Relaxed surfaces of MgV4O8 (Imm2)

Miller indices refer to the conventional cell with roughly a = 6.1 Å, b = 6.2 Å, c = 8.2 Å. A slab's termination, or an adsorbate's site, needn't be the most stable one. Unless it was free, the lattice is the bulk crystal's, which may come from another functional.

A (110) slab with H added as an adsorbate (1 H, 2 Mg, 16 O and 8 V atoms, net moment 1 μB), relaxed in r2SCAN+U with the first 7 atoms held:
27
Lattice="5.8354 0 0 0.3586 5.8243 0 0 0 21.2349" pbc="T T F"
O 1.807 0.115 6.101
O 4.291 0.192 6.1
O 1.977 3.047 6.247
O 4.469 3.094 6.199
V 3.059 1.583 6.326
V 3.399 4.545 6.333
Mg 0.132 0.146 7.156
O 3.253 1.773 8.148
O 3.263 4.392 8.156
O 0.296 1.712 8.35
V 1.789 3.027 8.306
V 4.707 3.105 8.301
O 0.373 4.413 8.397
O 1.666 2.991 10.349
O 4.817 3.077 10.346
V 0.28 1.569 10.39
V 0.378 4.521 10.459
O 4.62 0.21 10.607
O 1.396 0.026 10.687
Mg 3.244 2.946 11.492
V 4.574 0.239 12.428
O 0.122 1.496 12.49
V 1.545 0.225 12.588
O 3.14 1.362 12.747
O 3.333 4.528 12.749
O 0.333 4.785 12.7
H 3.515 4.156 13.618

A (110) slab with H added as an adsorbate (1 H, 2 Mg, 16 O and 8 V atoms, net moment 1 μB), relaxed in r2SCAN+U with the first 7 atoms held:
27
Lattice="5.8354 0 0 0.3586 5.8243 0 0 0 21.2349" pbc="T T F"
O 1.807 0.115 6.101
O 4.291 0.192 6.1
O 1.977 3.047 6.247
O 4.469 3.094 6.199
V 3.059 1.583 6.326
V 3.399 4.545 6.333
Mg 0.132 0.146 7.156
O 3.255 1.765 8.147
O 3.261 4.383 8.155
V 1.788 3.009 8.309
V 4.705 3.098 8.315
O 0.291 1.697 8.397
O 0.369 4.402 8.362
O 1.678 3.013 10.346
V 0.271 1.582 10.449
O 4.83 3.116 10.373
V 0.399 4.525 10.406
O 1.469 0.054 10.611
O 4.675 0.225 10.606
Mg 3.244 3.162 11.537
V 4.427 0.192 12.437
V 1.728 0.284 12.419
O 0.453 4.618 12.541
O 0.258 1.371 12.572
O 3.098 1.54 12.626
O 3.3 4.759 12.731
H 0.432 3.735 12.936

A (110) slab (2 Mg, 16 O and 8 V atoms), relaxed in r2SCAN+U with the first 7 atoms held:
26
Lattice="5.8354 0 0 0.3586 5.8243 0 0 0 21.2349" pbc="T T F"
O 1.807 0.115 6.101
O 4.291 0.192 6.1
O 1.977 3.047 6.247
O 4.469 3.094 6.199
V 3.059 1.583 6.326
V 3.399 4.545 6.333
Mg 0.132 0.146 7.156
O 3.255 1.765 8.147
O 3.264 4.386 8.155
V 1.792 3.018 8.315
V 4.706 3.096 8.311
O 0.295 1.705 8.38
O 0.368 4.402 8.375
V 0.284 1.592 10.429
O 1.677 3.01 10.355
O 4.82 3.097 10.37
V 0.365 4.519 10.428
O 1.441 0.057 10.591
O 4.669 0.22 10.587
Mg 3.244 3.064 11.586
V 4.49 0.078 12.412
V 1.628 0.224 12.415
O 0.241 1.396 12.514
O 0.401 4.739 12.53
O 3.177 1.39 12.641
O 3.304 4.737 12.642
